Relaxed surfaces of CuSbP2 (I-42d)

Miller indices refer to the conventional cell with roughly a = 5.5 Å, c = 11.1 Å. A slab's termination, or an adsorbate's site, needn't be the most stable one. Unless it was free, the lattice is the bulk crystal's, which may come from another functional.

A (001) slab (8 Cu, 16 P and 8 Sb atoms), relaxed in RPBE:
32
Lattice="5.6309 0 0 0 11.2618 0 0 0 25.6142" pbc="T T F"
P 4.766 0.631 7.692
P 0.865 10.631 7.692
Sb 0.311 2.879 8.342
Sb 5.32 8.382 8.342
Cu 2.815 0 8.778
Cu 2.815 5.631 9.225
P 4.156 4.008 9.91
P 1.475 7.254 9.91
P 1.688 1.561 10.051
P 3.943 9.701 10.051
Sb 0 0 11.318
Sb 0 5.631 11.3
Cu 2.867 2.873 11.48
Cu 2.764 8.389 11.48
P 4.223 1.566 12.807
P 1.408 4.043 12.807
P 4.223 7.219 12.807
P 1.408 9.696 12.807
Cu 5.579 2.873 14.135
Cu 0.052 8.389 14.135
Sb 2.815 0 14.296
Sb 2.815 5.631 14.314
P 1.127 1.561 15.563
P 4.504 9.701 15.563
P 4.291 4.008 15.704
P 1.34 7.254 15.704
Cu 0 5.631 16.39
Cu 0 0 16.837
Sb 2.504 2.879 17.272
Sb 3.127 8.382 17.272
P 3.681 0.631 17.923
P 1.95 10.631 17.923

A (001) slab with CO2H added as an adsorbate (1 C, 16 Cu, 1 H, 2 O, 32 P and 16 Sb atoms), relaxed in RPBE with the first 36 atoms held:
68
Lattice="11.2618 0 0 0 11.2618 0 0 0 25.6142" pbc="T T F"
P 4.766 0.631 6.442
P 10.396 0.631 6.442
P 0.865 10.631 6.442
P 6.496 10.631 6.442
Sb 0.311 2.879 7.092
Sb 5.942 2.879 7.092
Sb 5.32 8.382 7.092
Sb 10.95 8.382 7.092
Cu 2.815 0 7.528
Cu 8.446 0 7.528
Cu 2.815 5.631 7.975
Cu 8.446 5.631 7.975
P 4.156 4.008 8.66
P 9.787 4.008 8.66
P 1.475 7.254 8.66
P 7.106 7.254 8.66
P 1.688 1.561 8.801
P 7.319 1.561 8.801
P 3.943 9.701 8.801
P 9.574 9.701 8.801
Sb 0 0 10.068
Sb 5.631 0 10.068
Sb 0 5.631 10.05
Sb 5.631 5.631 10.05
Cu 2.867 2.873 10.23
Cu 8.498 2.873 10.23
Cu 2.764 8.389 10.23
Cu 8.395 8.389 10.23
P 4.223 1.566 11.557
P 9.854 1.566 11.557
P 1.408 4.043 11.557
P 7.039 4.043 11.557
P 4.223 7.219 11.557
P 9.854 7.219 11.557
P 1.408 9.696 11.557
P 7.039 9.696 11.557
Cu 0 2.806 12.883
Cu 5.597 2.858 12.866
Cu 5.686 8.382 12.897
Cu 11.175 8.546 12.882
Sb 2.829 11.259 13.047
Sb 8.499 5.617 13.055
Sb 2.584 5.796 13.073
Sb 8.639 11.103 13.052
P 6.95 1.521 14.128
P 4.214 4.145 14.225
P 1.158 1.503 14.346
P 4.5 9.694 14.324
P 10.089 4.056 14.418
P 7.087 7.274 14.408
Cu 5.614 5.708 14.959
P 10.965 8.972 15.149
Cu 0.192 5.571 15.359
Cu 5.794 0.008 15.472
Cu 0.282 11.147 15.753
Sb 8.289 2.784 15.918
Sb 2.582 3.01 15.894
P 1.022 7.509 16.172
Sb 8.747 8.175 16.296
Sb 3.456 8.706 16.446
P 9.5 0.553 16.541
P 7.767 10.571 16.472
P 3.961 0.909 16.597
P 2.265 10.934 16.952
C 0.644 7.659 18.036
O 11 8.285 18.55
O 1.542 6.91 18.753
H 1.29 7.006 19.696

A (001) slab with CO2H added as an adsorbate (1 C, 16 Cu, 1 H, 2 O, 32 P and 16 Sb atoms), relaxed in RPBE with the first 36 atoms held:
68
Lattice="11.2618 0 0 0 11.2618 0 0 0 25.6142" pbc="T T F"
P 4.766 0.631 6.442
P 10.396 0.631 6.442
P 0.865 10.631 6.442
P 6.496 10.631 6.442
Sb 0.311 2.879 7.092
Sb 5.942 2.879 7.092
Sb 5.32 8.382 7.092
Sb 10.95 8.382 7.092
Cu 2.815 0 7.528
Cu 8.446 0 7.528
Cu 2.815 5.631 7.975
Cu 8.446 5.631 7.975
P 4.156 4.008 8.66
P 9.787 4.008 8.66
P 1.475 7.254 8.66
P 7.106 7.254 8.66
P 1.688 1.561 8.801
P 7.319 1.561 8.801
P 3.943 9.701 8.801
P 9.574 9.701 8.801
Sb 0 0 10.068
Sb 5.631 0 10.068
Sb 0 5.631 10.05
Sb 5.631 5.631 10.05
Cu 2.867 2.873 10.23
Cu 8.498 2.873 10.23
Cu 2.764 8.389 10.23
Cu 8.395 8.389 10.23
P 4.223 1.566 11.557
P 9.854 1.566 11.557
P 1.408 4.043 11.557
P 7.039 4.043 11.557
P 4.223 7.219 11.557
P 9.854 7.219 11.557
P 1.408 9.696 11.557
P 7.039 9.696 11.557
Cu 5.585 2.859 12.888
Cu 11.222 2.86 12.89
Cu 0.043 8.4 12.895
Cu 5.679 8.401 12.891
Sb 2.812 0.003 13.027
Sb 8.45 11.257 13.042
Sb 2.815 5.636 13.056
Sb 8.443 5.635 13.074
P 1.15 1.525 14.324
P 6.764 1.537 14.318
P 10.147 9.713 14.343
P 4.487 9.761 14.293
P 4.296 4.017 14.443
P 9.927 4.001 14.447
P 1.34 7.252 14.446
P 6.957 7.262 14.465
Cu 0.028 5.606 15.131
Cu 5.634 5.631 15.159
Cu 5.587 0.039 15.632
Cu 0.085 11.203 15.646
Sb 2.486 2.923 15.982
Sb 8.14 2.881 16.021
Sb 3.118 8.446 16.003
Sb 8.738 8.41 16.039
P 9.34 0.614 16.629
P 7.579 10.684 16.671
P 3.64 0.652 16.811
P 1.915 10.524 16.959
O 4.929 2.949 18.286
O 3.793 0.972 18.543
C 4.471 2.056 18.976
H 4.548 2.022 20.082

A (001) slab with CO2H added as an adsorbate (1 C, 16 Cu, 1 H, 2 O, 32 P and 16 Sb atoms), relaxed in RPBE with the first 36 atoms held:
68
Lattice="11.2618 0 0 0 11.2618 0 0 0 25.6142" pbc="T T F"
P 4.766 0.631 6.442
P 10.396 0.631 6.442
P 0.865 10.631 6.442
P 6.496 10.631 6.442
Sb 0.311 2.879 7.092
Sb 5.942 2.879 7.092
Sb 5.32 8.382 7.092
Sb 10.95 8.382 7.092
Cu 2.815 0 7.528
Cu 8.446 0 7.528
Cu 2.815 5.631 7.975
Cu 8.446 5.631 7.975
P 4.156 4.008 8.66
P 9.787 4.008 8.66
P 1.475 7.254 8.66
P 7.106 7.254 8.66
P 1.688 1.561 8.801
P 7.319 1.561 8.801
P 3.943 9.701 8.801
P 9.574 9.701 8.801
Sb 0 0 10.068
Sb 5.631 0 10.068
Sb 0 5.631 10.05
Sb 5.631 5.631 10.05
Cu 2.867 2.873 10.23
Cu 8.498 2.873 10.23
Cu 2.764 8.389 10.23
Cu 8.395 8.389 10.23
P 4.223 1.566 11.557
P 9.854 1.566 11.557
P 1.408 4.043 11.557
P 7.039 4.043 11.557
P 4.223 7.219 11.557
P 9.854 7.219 11.557
P 1.408 9.696 11.557
P 7.039 9.696 11.557
Cu 11.239 2.832 12.876
Cu 5.557 2.9 12.858
Cu 0.075 8.384 12.907
Cu 5.682 8.381 12.909
Sb 2.798 0.02 13.036
Sb 8.444 5.624 13.068
Sb 2.686 5.74 13.055
Sb 8.558 11.167 13.061
P 6.842 1.536 14.158
P 1.215 1.599 14.34
P 4.336 4.213 14.317
P 4.463 9.719 14.303
P 9.977 4.011 14.423
P 6.905 7.138 14.444
P 10.703 9.243 14.991
P 0.92 7.668 15.132
Cu 11.148 5.703 15.256
Cu 5.705 0.014 15.481
Cu 5.609 5.631 15.526
Cu 0.153 0.056 15.688
Sb 8.175 2.801 15.935
Sb 2.682 3.086 16.004
Sb 8.659 8.169 16.18
Sb 3.112 8.637 16.202
P 7.66 10.549 16.45
P 9.374 0.563 16.576
P 3.868 0.852 16.587
P 2.119 10.941 16.848
O 5.616 5.679 17.514
O 4.196 3.94 17.985
C 4.97 4.883 18.286
H 5.14 5.068 19.372

A (001) slab (16 Cu, 32 P and 16 Sb atoms), relaxed in RPBE with the first 36 atoms held:
64
Lattice="11.2618 0 0 0 11.2618 0 0 0 25.6142" pbc="T T F"
P 4.766 0.631 6.442
P 10.396 0.631 6.442
P 0.865 10.631 6.442
P 6.496 10.631 6.442
Sb 0.311 2.879 7.092
Sb 5.942 2.879 7.092
Sb 5.32 8.382 7.092
Sb 10.95 8.382 7.092
Cu 2.815 0 7.528
Cu 8.446 0 7.528
Cu 2.815 5.631 7.975
Cu 8.446 5.631 7.975
P 4.156 4.008 8.66
P 9.787 4.008 8.66
P 1.475 7.254 8.66
P 7.106 7.254 8.66
P 1.688 1.561 8.801
P 7.319 1.561 8.801
P 3.943 9.701 8.801
P 9.574 9.701 8.801
Sb 0 0 10.068
Sb 5.631 0 10.068
Sb 0 5.631 10.05
Sb 5.631 5.631 10.05
Cu 2.867 2.873 10.23
Cu 8.498 2.873 10.23
Cu 2.764 8.389 10.23
Cu 8.395 8.389 10.23
P 4.223 1.566 11.557
P 9.854 1.566 11.557
P 1.408 4.043 11.557
P 7.039 4.043 11.557
P 4.223 7.219 11.557
P 9.854 7.219 11.557
P 1.408 9.696 11.557
P 7.039 9.696 11.557
Cu 11.237 2.837 12.874
Cu 5.571 2.887 12.855
Cu 0.071 8.388 12.911
Cu 5.671 8.399 12.904
Sb 2.814 0.007 13.044
Sb 2.655 5.752 13.047
Sb 8.474 5.613 13.061
Sb 8.558 11.162 13.06
P 6.846 1.531 14.164
P 1.151 1.553 14.334
P 4.232 4.107 14.299
P 4.47 9.704 14.328
P 9.987 3.999 14.436
P 7.04 7.265 14.424
Cu 5.625 5.67 15.018
P 10.735 9.231 15.011
P 0.941 7.641 15.14
Cu 11.159 5.686 15.273
Cu 5.72 0.003 15.495
Cu 0.181 0.023 15.756
Sb 8.182 2.79 15.936
Sb 2.578 2.967 15.953
Sb 3.136 8.591 16.22
Sb 8.719 8.177 16.253
P 7.678 10.548 16.481
P 9.394 0.562 16.599
P 3.885 0.82 16.641
P 2.145 10.877 16.919
